Relaxed structures from a DFT study of an adlayer of TiCp on Al-terminated γ-TiAl(110)

They can include metastable forms and reference structures, such as a clean host or a free molecule. Learned potentials proposed many of the starting structures, and made any amorphous part.

A slab (Al64C30H30Ti54), relaxed in rev-vdW-DF2 with the first 64 atoms held:
178
Lattice="13.8647 0 0 -4.3372 13.1689 0 0 0 27.5" pbc="T T F"
Al 5.795 0.823 6
Al 12.727 0.823 6
Al 3.519 2.469 6
Al 10.452 2.469 6
Al 1.244 4.115 6
Al 8.177 4.115 6
Al -1.031 5.761 6
Al 5.901 5.761 6
Al 3.626 7.407 6
Al 10.559 7.407 6
Al 1.351 9.054 6
Al 8.283 9.054 6
Al -0.924 10.7 6
Al 6.008 10.7 6
Al -3.2 12.346 6
Al 3.733 12.346 6
Ti 3.466 0 7.404
Ti 10.399 0 7.404
Ti 1.191 1.646 7.404
Ti 8.123 1.646 7.404
Ti -1.084 3.292 7.404
Ti 5.848 3.292 7.404
Ti 3.573 4.938 7.404
Ti 10.505 4.938 7.404
Ti 1.298 6.584 7.404
Ti 8.23 6.584 7.404
Ti -0.978 8.23 7.404
Ti 5.955 8.23 7.404
Ti -3.253 9.877 7.404
Ti 3.679 9.877 7.404
Ti 1.404 11.523 7.404
Ti 8.337 11.523 7.404
Al 5.795 0.823 8.808
Al 12.727 0.823 8.808
Al 3.519 2.469 8.808
Al 10.452 2.469 8.808
Al 1.244 4.115 8.808
Al 8.177 4.115 8.808
Al -1.031 5.761 8.808
Al 5.901 5.761 8.808
Al 3.626 7.407 8.808
Al 10.559 7.407 8.808
Al 1.351 9.054 8.808
Al 8.283 9.054 8.808
Al -0.924 10.7 8.808
Al 6.008 10.7 8.808
Al -3.2 12.346 8.808
Al 3.733 12.346 8.808
Ti 3.466 0 10.212
Ti 10.399 0 10.212
Ti 1.191 1.646 10.212
Ti 8.123 1.646 10.212
Ti -1.084 3.292 10.212
Ti 5.848 3.292 10.212
Ti 3.573 4.938 10.212
Ti 10.505 4.938 10.212
Ti 1.298 6.584 10.212
Ti 8.23 6.584 10.212
Ti -0.978 8.23 10.212
Ti 5.955 8.23 10.212
Ti -3.253 9.877 10.212
Ti 3.679 9.877 10.212
Ti 1.404 11.523 10.212
Ti 8.337 11.523 10.212
Al 5.822 0.834 11.641
Al 12.721 0.838 11.599
Al 3.556 2.434 11.587
Al 10.47 2.467 11.584
Al 1.224 4.12 11.6
Al 8.14 4.155 11.611
Al -1.025 5.742 11.584
Al 3.594 7.402 11.644
Al 10.507 7.427 11.604
Al 8.283 9.072 11.648
Al -0.925 10.673 11.637
Al 6.003 10.733 11.642
Al -3.154 12.325 11.587
Al 5.882 5.756 11.653
Al 1.357 9.023 11.664
Al 3.764 12.353 11.666
Ti 1.232 1.624 12.907
Ti 10.464 4.964 12.914
Ti 8.199 1.741 12.985
Ti 12.779 3.289 12.993
Ti 3.512 4.838 12.971
Ti -1.048 8.128 12.972
Ti 5.914 8.27 12.956
Ti 1.439 11.502 12.966
Ti 8.407 11.599 12.966
Ti 10.432 0.028 13.128
Ti 5.853 3.289 13.116
Ti 1.274 6.546 13.132
Ti 8.145 6.648 13.108
Ti -3.252 9.87 13.104
Ti 3.675 9.885 13.143
Ti -0.791 13.113 13.071
Al 12.805 0.919 14.338
Al 3.499 2.383 14.301
Al 10.522 2.562 14.323
Al -1.11 5.662 14.314
Al 10.467 7.363 14.343
Al -3.112 12.392 14.288
Al 5.844 0.844 14.417
Al 1.167 4.023 14.353
Al 8.197 4.225 14.36
Al 3.597 7.36 14.404
Al -0.934 10.639 14.407
Al 6.049 10.746 14.411
Al 5.862 5.746 14.488
Al 1.321 9.016 14.482
Al 8.287 9.1 14.487
Al 3.757 12.389 14.491
Ti 3.493 4.8 15.639
Ti -1.063 8.077 15.634
Ti 8.468 11.648 15.644
Ti 8.257 1.802 15.656
Ti 5.901 8.277 15.69
Ti 1.285 11.571 15.72
H 2.967 1.786 16.562
H 11.147 2.665 16.645
H 11.982 5.134 16.638
H 0.956 0.713 16.782
H 3.403 9.598 16.815
H -2.54 11.305 16.84
C 10.104 2.483 16.916
C 3.165 2.803 16.905
H 9.235 4.564 16.884
C -1.645 6.15 16.956
H 5.393 2.857 17.061
C 9.109 3.506 17.109
H 10.179 7.103 17.066
C -3.517 11.669 17.149
C -3.96 13.021 17.111
C 11.258 7.189 17.192
C 4.315 9.172 17.221
C 4.437 3.316 17.291
H 1.088 3.594 17.258
C 2.163 3.752 17.295
H 0.553 6.062 17.343
H 5.674 10.931 17.262
C -0.384 6.603 17.435
C 5.536 9.865 17.407
H -0.931 13.073 17.359
H 10.118 0.319 17.548
C 9.606 1.276 17.514
C -0.023 12.502 17.533
H 5.882 0.905 17.551
H 3.738 7.06 17.56
C 4.508 7.818 17.582
C 1.289 13.025 17.612
C 8.582 13.064 17.616
H 12.321 0.794 17.741
C 9.299 10.874 17.681
C 0.044 11.106 17.733
C 8.024 2.922 17.813
C -1.92 8.271 17.815
H -0.803 10.437 17.765
C 4.237 4.567 17.902
C 2.838 4.844 17.911
C 6.505 8.921 17.868
H 9.357 9.807 17.872
C 1.407 10.752 17.928
C 2.184 11.938 17.852
C 5.868 7.657 17.965
C -0.551 7.899 17.96
C 8.202 11.745 17.975
H 3.261 11.995 17.986
C 8.337 1.565 18.067
H 7.122 3.441 18.126
H 7.531 9.124 18.144
H 1.792 9.761 18.144
H -2.379 9.187 18.179
H 5.016 5.211 18.295
H 6.354 6.739 18.289
H 2.365 5.705 18.378
H 0.231 8.503 18.408
H 7.276 11.464 18.467
H 7.713 0.868 18.615

A slab (Al64C35H35Ti55, net moment 2.8 μB), relaxed in rev-vdW-DF2 with the first 64 atoms held:
189
Lattice="13.8647 0 0 -4.3372 13.1689 0 0 0 27.5" pbc="T T F"
Al 5.795 0.823 6
Al 12.727 0.823 6
Al 3.519 2.469 6
Al 10.452 2.469 6
Al 1.244 4.115 6
Al 8.177 4.115 6
Al -1.031 5.761 6
Al 5.901 5.761 6
Al 3.626 7.407 6
Al 10.559 7.407 6
Al 1.351 9.054 6
Al 8.283 9.054 6
Al -0.924 10.7 6
Al 6.008 10.7 6
Al -3.2 12.346 6
Al 3.733 12.346 6
Ti 3.466 0 7.404
Ti 10.399 0 7.404
Ti 1.191 1.646 7.404
Ti 8.123 1.646 7.404
Ti -1.084 3.292 7.404
Ti 5.848 3.292 7.404
Ti 3.573 4.938 7.404
Ti 10.505 4.938 7.404
Ti 1.298 6.584 7.404
Ti 8.23 6.584 7.404
Ti -0.978 8.23 7.404
Ti 5.955 8.23 7.404
Ti -3.253 9.877 7.404
Ti 3.679 9.877 7.404
Ti 1.404 11.523 7.404
Ti 8.337 11.523 7.404
Al 5.795 0.823 8.808
Al 12.727 0.823 8.808
Al 3.519 2.469 8.808
Al 10.452 2.469 8.808
Al 1.244 4.115 8.808
Al 8.177 4.115 8.808
Al -1.031 5.761 8.808
Al 5.901 5.761 8.808
Al 3.626 7.407 8.808
Al 10.559 7.407 8.808
Al 1.351 9.054 8.808
Al 8.283 9.054 8.808
Al -0.924 10.7 8.808
Al 6.008 10.7 8.808
Al -3.2 12.346 8.808
Al 3.733 12.346 8.808
Ti 3.466 0 10.212
Ti 10.399 0 10.212
Ti 1.191 1.646 10.212
Ti 8.123 1.646 10.212
Ti -1.084 3.292 10.212
Ti 5.848 3.292 10.212
Ti 3.573 4.938 10.212
Ti 10.505 4.938 10.212
Ti 1.298 6.584 10.212
Ti 8.23 6.584 10.212
Ti -0.978 8.23 10.212
Ti 5.955 8.23 10.212
Ti -3.253 9.877 10.212
Ti 3.679 9.877 10.212
Ti 1.404 11.523 10.212
Ti 8.337 11.523 10.212
Al 12.712 0.864 11.641
Al 3.522 2.444 11.598
Al 10.453 2.486 11.645
Al 1.256 4.12 11.608
Al 5.928 5.732 11.645
Al -1.03 5.772 11.617
Al 3.641 7.389 11.593
Al 10.553 7.424 11.597
Al 1.36 9.028 11.597
Al 8.263 9.076 11.641
Al -0.948 10.697 11.582
Al 5.997 10.696 11.629
Al 3.728 12.337 11.633
Al -3.199 12.375 11.59
Al 5.807 0.786 11.651
Al 8.185 4.124 11.659
Ti 1.212 1.704 13.044
Ti 8.168 1.687 13.046
Ti 5.831 3.184 13.008
Ti -1.08 3.342 13.027
Ti 3.612 4.876 13.011
Ti 1.359 6.613 12.983
Ti 8.278 6.663 13.011
Ti 5.922 8.147 13.008
Ti -1.016 8.213 12.974
Ti -3.273 9.943 13.008
Ti 1.341 11.414 12.981
Ti 8.355 11.625 12.978
Ti -0.894 13.115 13.038
Ti 10.516 5.003 13.079
Ti 3.672 9.835 13.061
Ti 6.026 13.154 13.085
Al 3.535 2.415 14.335
Al 1.326 4.182 14.328
Al 3.631 7.332 14.34
Al 10.562 7.501 14.347
Al -0.977 10.646 14.318
Al -3.201 12.393 14.323
Al 12.73 0.918 14.431
Al 10.466 2.512 14.43
Al -0.974 5.873 14.361
Al 1.316 8.943 14.351
Al 6.031 10.679 14.351
Al 3.66 12.307 14.355
Al 5.761 0.714 14.514
Al 8.171 4.114 14.503
Al 5.911 5.723 14.498
Al 8.28 9.117 14.484
Ti 1.288 11.345 15.694
Ti 8.377 11.586 15.663
Ti 5.85 3.21 15.782
Ti -0.867 3.497 15.75
Ti 8.19 6.656 15.792
Ti 5.898 8.326 15.816
Ti 8.104 1.441 15.872
H 3.622 10.215 16.176
H 6.003 12.656 16.31
H 10.463 4.879 16.41
H 3.569 5.027 16.574
H -1.54 10.249 16.606
H -2.542 12.18 16.57
H 2.954 2.374 16.674
H 2.947 7.668 16.783
C 4.179 9.547 16.831
H 11.031 7.485 16.887
C -0.55 10.597 16.904
C -3.556 11.963 16.893
C 9.736 0.128 16.952
H 10.934 2.013 17.008
C 3.873 2.845 17.025
C 9.854 5.571 16.982
C 4.152 4.246 17.055
H 1.509 5.063 17.067
C 3.87 8.176 17.066
H 0.531 8.63 17.1
H 10.284 9.727 17.102
H -0.014 0.85 17.201
C 10.112 6.962 17.156
C 0.536 9.71 17.235
C 10.024 1.48 17.271
C 0.605 4.525 17.337
C 9.801 10.682 17.278
C 9.38 12.955 17.329
H -0.935 6.157 17.367
C -0.231 11.893 17.431
H -0.845 12.787 17.369
C -0.69 5.105 17.49
H 8.13 4.315 17.603
C 8.631 5.272 17.628
C 5.348 9.873 17.559
H 5.818 10.846 17.611
H 3.705 11.971 17.562
C 4.176 12.944 17.576
C 4.922 2.171 17.715
C 0.52 3.162 17.73
C 5.371 4.418 17.747
H 1.341 2.453 17.76
H 5.914 5.344 17.849
H 4.977 1.106 17.888
C 9.028 7.514 17.892
C 4.867 7.659 17.934
C 8.567 10.902 17.941
C 12.306 4.09 17.986
C 1.49 10.467 17.964
C 8.31 12.293 17.973
C 8.968 1.97 18.079
C -0.811 2.899 18.126
C 1.024 11.796 18.068
C 5.844 3.151 18.159
C 8.116 6.471 18.178
H 8.956 8.532 18.244
C 5.784 8.698 18.22
C 8.032 0.92 18.252
H 11.271 4.219 18.282
H 7.907 10.144 18.342
H 4.846 6.677 18.385
H 2.416 10.087 18.384
H 7.427 12.764 18.398
H 12.671 1.962 18.52
H 8.941 2.942 18.559
H 1.552 12.6 18.57
H 6.726 2.989 18.765
H 7.218 6.56 18.779
H 7.131 0.968 18.855
H 6.636 8.622 18.888

A slab (Al64C35H35Ti55, net moment 2.4 μB), relaxed in rev-vdW-DF2 with the first 64 atoms held:
189
Lattice="13.8647 0 0 -4.3372 13.1689 0 0 0 27.5" pbc="T T F"
Al 5.795 0.823 6
Al 12.727 0.823 6
Al 3.519 2.469 6
Al 10.452 2.469 6
Al 1.244 4.115 6
Al 8.177 4.115 6
Al -1.031 5.761 6
Al 5.901 5.761 6
Al 3.626 7.407 6
Al 10.559 7.407 6
Al 1.351 9.054 6
Al 8.283 9.054 6
Al -0.924 10.7 6
Al 6.008 10.7 6
Al -3.2 12.346 6
Al 3.733 12.346 6
Ti 3.466 0 7.404
Ti 10.399 0 7.404
Ti 1.191 1.646 7.404
Ti 8.123 1.646 7.404
Ti -1.084 3.292 7.404
Ti 5.848 3.292 7.404
Ti 3.573 4.938 7.404
Ti 10.505 4.938 7.404
Ti 1.298 6.584 7.404
Ti 8.23 6.584 7.404
Ti -0.978 8.23 7.404
Ti 5.955 8.23 7.404
Ti -3.253 9.877 7.404
Ti 3.679 9.877 7.404
Ti 1.404 11.523 7.404
Ti 8.337 11.523 7.404
Al 5.795 0.823 8.808
Al 12.727 0.823 8.808
Al 3.519 2.469 8.808
Al 10.452 2.469 8.808
Al 1.244 4.115 8.808
Al 8.177 4.115 8.808
Al -1.031 5.761 8.808
Al 5.901 5.761 8.808
Al 3.626 7.407 8.808
Al 10.559 7.407 8.808
Al 1.351 9.054 8.808
Al 8.283 9.054 8.808
Al -0.924 10.7 8.808
Al 6.008 10.7 8.808
Al -3.2 12.346 8.808
Al 3.733 12.346 8.808
Ti 3.466 0 10.212
Ti 10.399 0 10.212
Ti 1.191 1.646 10.212
Ti 8.123 1.646 10.212
Ti -1.084 3.292 10.212
Ti 5.848 3.292 10.212
Ti 3.573 4.938 10.212
Ti 10.505 4.938 10.212
Ti 1.298 6.584 10.212
Ti 8.23 6.584 10.212
Ti -0.978 8.23 10.212
Ti 5.955 8.23 10.212
Ti -3.253 9.877 10.212
Ti 3.679 9.877 10.212
Ti 1.404 11.523 10.212
Ti 8.337 11.523 10.212
Al 5.808 0.791 11.648
Al 12.71 0.855 11.641
Al 3.523 2.445 11.589
Al 10.449 2.481 11.644
Al 1.252 4.119 11.6
Al 5.927 5.737 11.646
Al -1.028 5.768 11.608
Al 3.647 7.394 11.592
Al 10.551 7.423 11.595
Al 1.362 9.028 11.592
Al 8.267 9.073 11.636
Al -0.953 10.696 11.58
Al 5.999 10.701 11.645
Al 3.731 12.339 11.646
Al -3.2 12.372 11.603
Al 8.182 4.125 11.661
Ti 1.204 1.7 13.03
Ti 8.165 1.697 13.043
Ti 5.826 3.188 13.019
Ti -1.09 3.324 13.023
Ti 3.607 4.873 13.007
Ti 1.37 6.616 12.979
Ti 8.28 6.654 13.013
Ti -1.014 8.211 12.966
Ti 5.931 8.166 13.01
Ti 10.584 9.947 13.03
Ti 1.341 11.411 12.977
Ti 8.352 11.621 12.997
Ti -0.883 13.119 13.024
Ti 10.517 4.989 13.07
Ti 3.677 9.846 13.074
Ti 6.022 13.158 13.099
Al 3.521 2.409 14.317
Al 1.298 4.173 14.302
Al -0.956 5.86 14.323
Al 3.642 7.332 14.32
Al 10.574 7.488 14.33
Al 1.306 8.943 14.332
Al -0.976 10.651 14.307
Al -3.167 12.402 14.339
Al 12.732 0.892 14.435
Al 10.454 2.509 14.441
Al 8.282 9.091 14.446
Al 6.042 10.702 14.405
Al 3.669 12.31 14.4
Al 5.743 0.729 14.508
Al 8.162 4.128 14.526
Al 5.927 5.74 14.493
Ti -0.901 3.502 15.737
Ti 1.293 11.366 15.664
Ti 8.473 11.488 15.708
Ti 5.781 3.247 15.793
Ti 8.244 6.665 15.806
Ti 5.926 8.323 15.829
Ti 8.012 1.517 15.863
H 3.111 9.387 16.211
H 3.424 5.025 16.251
H 2.812 2.383 16.539
H 11.281 6.365 16.481
H -1.452 10.023 16.484
H 5.969 12.927 16.571
C -0.526 10.487 16.834
C 3.713 2.89 16.889
C 3.957 4.298 16.858
H 9.655 4.299 16.948
C 10.302 6.432 16.947
C 3.936 9.089 16.852
H 1.119 0.19 16.956
H 1.676 4.749 16.976
C 9.62 0.384 17.133
H 10.679 2.356 17.143
H 0.751 8.654 17.131
H 5.094 10.983 17.051
C 0.702 4.361 17.241
C 9.461 5.323 17.238
H -0.539 6.225 17.235
C 0.636 9.732 17.221
H -1.068 12.645 17.183
H 3.48 6.94 17.298
C 4.989 9.932 17.278
C -0.369 11.825 17.328
C -3.994 12.658 17.258
H 12.393 0.789 17.37
C 9.794 1.772 17.384
C -0.477 5.151 17.396
C 4.148 7.792 17.392
H 10.135 8.594 17.439
C 9.72 7.594 17.507
H -2.892 10.73 17.517
C 8.505 12.984 17.498
C 5.09 4.558 17.65
C 10.043 11.283 17.568
C 4.712 2.296 17.712
C 0.417 3.049 17.717
H 3.61 12.17 17.681
C 4.036 13.165 17.683
H 1.114 2.22 17.78
H 5.562 5.522 17.751
C 1.49 10.616 17.936
C 7.841 11.812 17.946
H 4.763 1.244 17.959
C 12.391 4.319 17.976
C 8.364 5.808 17.997
C 8.8 10.765 17.98
C 0.871 11.889 17.991
C 8.641 2.246 18.065
C 5.857 9.158 18.086
C 7.766 1.146 18.24
C -0.921 3.035 18.172
C 5.56 3.33 18.177
C 8.521 7.208 18.153
C 5.345 7.842 18.155
H 11.4 4.626 18.285
H 8.626 9.745 18.29
H 6.808 11.755 18.272
H 8.499 3.249 18.447
H 7.547 5.214 18.392
H 2.439 10.351 18.393
H 1.303 12.761 18.467
H 6.724 9.53 18.613
H 12.438 2.207 18.658
H 7.868 7.851 18.726
H 6.823 1.167 18.771
H 5.756 7.046 18.766
H 6.395 3.222 18.859

A slab (Al64C35H35Ti55, net moment 2.4 μB), relaxed in rev-vdW-DF2 with the first 64 atoms held:
189
Lattice="13.8647 0 0 -4.3372 13.1689 0 0 0 27.5" pbc="T T F"
Al 5.795 0.823 6
Al 12.727 0.823 6
Al 3.519 2.469 6
Al 10.452 2.469 6
Al 1.244 4.115 6
Al 8.177 4.115 6
Al -1.031 5.761 6
Al 5.901 5.761 6
Al 3.626 7.407 6
Al 10.559 7.407 6
Al 1.351 9.054 6
Al 8.283 9.054 6
Al -0.924 10.7 6
Al 6.008 10.7 6
Al -3.2 12.346 6
Al 3.733 12.346 6
Ti 3.466 0 7.404
Ti 10.399 0 7.404
Ti 1.191 1.646 7.404
Ti 8.123 1.646 7.404
Ti -1.084 3.292 7.404
Ti 5.848 3.292 7.404
Ti 3.573 4.938 7.404
Ti 10.505 4.938 7.404
Ti 1.298 6.584 7.404
Ti 8.23 6.584 7.404
Ti -0.978 8.23 7.404
Ti 5.955 8.23 7.404
Ti -3.253 9.877 7.404
Ti 3.679 9.877 7.404
Ti 1.404 11.523 7.404
Ti 8.337 11.523 7.404
Al 5.795 0.823 8.808
Al 12.727 0.823 8.808
Al 3.519 2.469 8.808
Al 10.452 2.469 8.808
Al 1.244 4.115 8.808
Al 8.177 4.115 8.808
Al -1.031 5.761 8.808
Al 5.901 5.761 8.808
Al 3.626 7.407 8.808
Al 10.559 7.407 8.808
Al 1.351 9.054 8.808
Al 8.283 9.054 8.808
Al -0.924 10.7 8.808
Al 6.008 10.7 8.808
Al -3.2 12.346 8.808
Al 3.733 12.346 8.808
Ti 3.466 0 10.212
Ti 10.399 0 10.212
Ti 1.191 1.646 10.212
Ti 8.123 1.646 10.212
Ti -1.084 3.292 10.212
Ti 5.848 3.292 10.212
Ti 3.573 4.938 10.212
Ti 10.505 4.938 10.212
Ti 1.298 6.584 10.212
Ti 8.23 6.584 10.212
Ti -0.978 8.23 10.212
Ti 5.955 8.23 10.212
Ti -3.253 9.877 10.212
Ti 3.679 9.877 10.212
Ti 1.404 11.523 10.212
Ti 8.337 11.523 10.212
Al 5.797 0.811 11.644
Al 12.723 0.847 11.59
Al 3.537 2.437 11.64
Al 10.438 2.501 11.648
Al 1.244 4.09 11.603
Al 8.178 4.123 11.646
Al -1.003 5.765 11.58
Al 5.91 5.76 11.645
Al 3.642 7.388 11.636
Al 10.547 7.433 11.592
Al 1.358 9.038 11.594
Al 8.262 9.067 11.592
Al -0.928 10.694 11.608
Al 5.982 10.724 11.646
Al -3.208 12.342 11.6
Al 3.727 12.336 11.661
Ti 10.42 0.104 13.019
Ti 1.177 1.593 13.03
Ti 8.081 1.596 13.043
Ti -1.072 3.342 13.024
Ti 3.556 4.84 12.996
Ti 10.568 5.05 12.977
Ti 1.325 6.514 13.03
Ti -0.942 8.251 12.966
Ti 5.978 8.296 13.01
Ti 3.629 9.807 13.013
Ti 10.538 9.845 12.979
Ti 8.302 11.588 13.008
Ti -0.865 13.137 13.022
Ti 5.887 3.303 13.099
Ti 8.232 6.616 13.074
Ti 1.392 11.471 13.07
Al 12.725 0.883 14.318
Al 1.212 4.059 14.338
Al -0.98 5.81 14.307
Al 10.604 7.518 14.332
Al 1.335 8.973 14.33
Al 8.267 9.129 14.321
Al -1.001 10.601 14.323
Al -3.254 12.289 14.302
Al 5.792 0.783 14.439
Al 3.515 2.399 14.435
Al 8.24 4.152 14.4
Al 5.867 5.761 14.405
Al 3.626 7.369 14.447
Al 10.503 2.563 14.507
Al 5.981 10.722 14.493
Al 3.747 12.334 14.525
Ti 3.44 4.969 15.703
Ti 10.615 5.094 15.665
Ti -1.054 12.959 15.736
Ti 10.463 0.047 15.794
Ti 5.982 8.141 15.829
Ti 3.661 9.797 15.805
Ti 8.233 1.776 15.862
H 8.799 7.085 16.215
H 8.481 11.438 16.255
H 13.43 0.912 16.546
H -0.512 6.446 16.49
H 0.623 10.096 16.477
H 5.936 3.535 16.564
C -1.436 5.979 16.841
C 12.528 0.404 16.894
C 7.972 7.381 16.855
C 1.601 10.03 16.944
H 2.249 12.163 16.944
C 7.948 12.165 16.862
H 1.256 3.11 16.955
H 6.818 5.483 17.05
H -3.636 11.722 16.973
H 5.562 0.937 17.136
C 6.621 2.909 17.128
H 11.144 7.807 17.133
H -0.887 3.823 17.192
C 11.263 6.729 17.224
H -1.426 10.237 17.234
C 2.443 11.139 17.235
C -2.661 12.106 17.239
C 2.034 3.809 17.255
C 12.275 4.641 17.334
C 6.92 6.534 17.277
H 8.423 9.53 17.304
C 6.447 1.521 17.379
H 3.844 2.504 17.378
H 1.767 7.87 17.44
C 7.756 8.676 17.397
C -1.485 11.312 17.395
C 3.398 3.48 17.5
H 0.939 5.744 17.499
C 2.183 8.869 17.507
C 1.865 5.186 17.556
C 1.965 0.248 17.715
C 11.528 0.998 17.715
C 7.867 3.297 17.681
H 8.294 4.292 17.68
C 6.813 11.905 17.651
H 1.271 1.081 17.776
H 6.34 10.941 17.751
C 4.065 4.652 17.942
C 10.409 5.843 17.936
H 11.476 2.05 17.962
C 11.032 4.572 17.992
C 3.109 5.703 17.968
C 3.539 10.655 17.996
C -0.486 12.14 17.976
C 7.597 1.048 18.062
C 6.049 7.306 18.085
C 3.303 0.257 18.171
C 8.472 2.147 18.24
C 6.559 8.622 18.157
C 3.382 9.256 18.153
C 6.342 13.132 18.178
H 5.098 4.707 18.27
H 3.287 6.725 18.269
H 0.503 11.829 18.286
H 7.739 0.044 18.445
H 9.458 6.104 18.39
H 4.356 11.25 18.391
H 10.602 3.698 18.467
H 5.182 6.932 18.611
H 3.811 1.083 18.658
H 4.034 8.613 18.728
H 9.414 2.126 18.774
H 6.145 9.417 18.768
H 9.843 0.072 18.859

A slab (Al64C35H35Ti55, net moment 3.2 μB), relaxed in rev-vdW-DF2 with the first 64 atoms held:
189
Lattice="13.8647 0 0 -4.3372 13.1689 0 0 0 27.5" pbc="T T F"
Al 5.795 0.823 6
Al 12.727 0.823 6
Al 3.519 2.469 6
Al 10.452 2.469 6
Al 1.244 4.115 6
Al 8.177 4.115 6
Al -1.031 5.761 6
Al 5.901 5.761 6
Al 3.626 7.407 6
Al 10.559 7.407 6
Al 1.351 9.054 6
Al 8.283 9.054 6
Al -0.924 10.7 6
Al 6.008 10.7 6
Al -3.2 12.346 6
Al 3.733 12.346 6
Ti 3.466 0 7.404
Ti 10.399 0 7.404
Ti 1.191 1.646 7.404
Ti 8.123 1.646 7.404
Ti -1.084 3.292 7.404
Ti 5.848 3.292 7.404
Ti 3.573 4.938 7.404
Ti 10.505 4.938 7.404
Ti 1.298 6.584 7.404
Ti 8.23 6.584 7.404
Ti -0.978 8.23 7.404
Ti 5.955 8.23 7.404
Ti -3.253 9.877 7.404
Ti 3.679 9.877 7.404
Ti 1.404 11.523 7.404
Ti 8.337 11.523 7.404
Al 5.795 0.823 8.808
Al 12.727 0.823 8.808
Al 3.519 2.469 8.808
Al 10.452 2.469 8.808
Al 1.244 4.115 8.808
Al 8.177 4.115 8.808
Al -1.031 5.761 8.808
Al 5.901 5.761 8.808
Al 3.626 7.407 8.808
Al 10.559 7.407 8.808
Al 1.351 9.054 8.808
Al 8.283 9.054 8.808
Al -0.924 10.7 8.808
Al 6.008 10.7 8.808
Al -3.2 12.346 8.808
Al 3.733 12.346 8.808
Ti 3.466 0 10.212
Ti 10.399 0 10.212
Ti 1.191 1.646 10.212
Ti 8.123 1.646 10.212
Ti -1.084 3.292 10.212
Ti 5.848 3.292 10.212
Ti 3.573 4.938 10.212
Ti 10.505 4.938 10.212
Ti 1.298 6.584 10.212
Ti 8.23 6.584 10.212
Ti -0.978 8.23 10.212
Ti 5.955 8.23 10.212
Ti -3.253 9.877 10.212
Ti 3.679 9.877 10.212
Ti 1.404 11.523 10.212
Ti 8.337 11.523 10.212
Al 5.805 0.787 11.647
Al 12.712 0.865 11.636
Al 3.528 2.446 11.592
Al 10.452 2.482 11.639
Al 1.253 4.127 11.596
Al 5.93 5.725 11.648
Al -1.029 5.777 11.613
Al 3.643 7.392 11.593
Al 10.551 7.426 11.593
Al 1.36 9.036 11.598
Al 8.263 9.071 11.639
Al -0.95 10.7 11.593
Al 5.994 10.692 11.64
Al 3.727 12.328 11.647
Al -3.196 12.376 11.591
Al 8.184 4.118 11.659
Ti 1.215 1.712 13.032
Ti 8.166 1.666 13.034
Ti 5.832 3.183 13.021
Ti -1.085 3.346 13.02
Ti 3.61 4.884 13.001
Ti 1.366 6.633 12.983
Ti 8.278 6.654 13.019
Ti 5.925 8.136 13.004
Ti -1.012 8.223 12.97
Ti 10.58 9.946 13.006
Ti 1.341 11.419 12.995
Ti 8.351 11.629 12.976
Ti -0.888 13.117 13.049
Ti 10.515 5.005 13.066
Ti 3.672 9.825 13.076
Ti 6.026 13.142 13.095
Al 3.53 2.426 14.319
Al 1.304 4.201 14.294
Al -0.968 5.885 14.345
Al 10.571 7.503 14.333
Al -1.016 10.648 14.324
Al -3.211 12.401 14.322
Al 12.747 0.923 14.41
Al 10.467 2.512 14.402
Al 3.646 7.328 14.35
Al 1.318 8.962 14.36
Al 6.017 10.671 14.389
Al 3.66 12.277 14.406
Al 5.773 0.718 14.486
Al 8.155 4.091 14.496
Al 5.92 5.693 14.518
Al 8.296 9.097 14.479
Ti 8.36 11.56 15.644
Ti -0.87 3.531 15.742
Ti 1.21 11.392 15.732
Ti 8.106 1.462 15.848
Ti 5.807 3.158 15.827
Ti 8.263 6.606 15.798
Ti 5.988 8.264 15.807
H 10.584 4.806 16.221
H 10.889 0.375 16.328
H 2.696 3.004 16.387
H 3.64 9.979 16.438
H -2.72 12.628 16.583
H 11.193 7.39 16.747
C 10.006 5.483 16.843
H -1.036 9.425 16.837
C 10.038 0.654 16.945
C 3.676 3.087 16.853
H 1.716 4.828 16.928
H 4.007 5.297 16.926
H 3.196 7.357 16.904
C -3.667 12.193 16.907
C 10.279 6.868 17.037
C 4.286 9.319 17.01
H -3.28 9.978 17.019
H 4.526 11.927 17.07
C 4.325 4.303 17.217
C 0.758 4.406 17.22
C 4.091 7.918 17.176
C -0.25 10.093 17.183
C 9.944 10.825 17.248
H 13.346 0.876 17.289
H 4.117 0.96 17.33
H -0.529 6.242 17.286
H 1.512 8.718 17.307
C 4.628 12.976 17.312
C 4.38 2.006 17.443
H 10.446 2.805 17.395
C -0.433 5.168 17.427
C 1.107 9.72 17.414
C 9.086 12.972 17.361
C 9.794 1.943 17.487
H 8.35 4.196 17.574
C 8.837 5.16 17.57
C -0.404 11.444 17.591
H -1.324 12.013 17.588
H 1.216 2.25 17.665
C 0.508 3.074 17.664
C 5.49 9.676 17.662
H 5.917 10.668 17.727
C 5.198 7.412 17.912
C 9.253 7.397 17.865
C 8.685 10.777 17.886
C 5.437 3.955 18.027
C -1.394 4.304 18.017
C 1.784 10.851 17.959
C 8.156 12.088 17.961
C 8.056 0.574 18.083
C -0.822 3.021 18.148
C 0.84 11.908 18.061
C 8.568 1.889 18.194
C 5.464 2.543 18.166
C 8.363 6.343 18.186
H 9.225 8.407 18.248
C 6.057 8.498 18.204
H 8.166 9.891 18.221
H 5.317 6.396 18.259
H 2.808 10.872 18.32
H 11.484 4.592 18.363
H 7.206 12.37 18.407
H 7.156 0.195 18.545
H 6.162 4.634 18.467
H 1.013 12.892 18.477
H 12.545 2.16 18.588
H 6.16 1.984 18.774
H 8.14 2.694 18.782
H 7.497 6.412 18.836
H 6.956 8.446 18.806
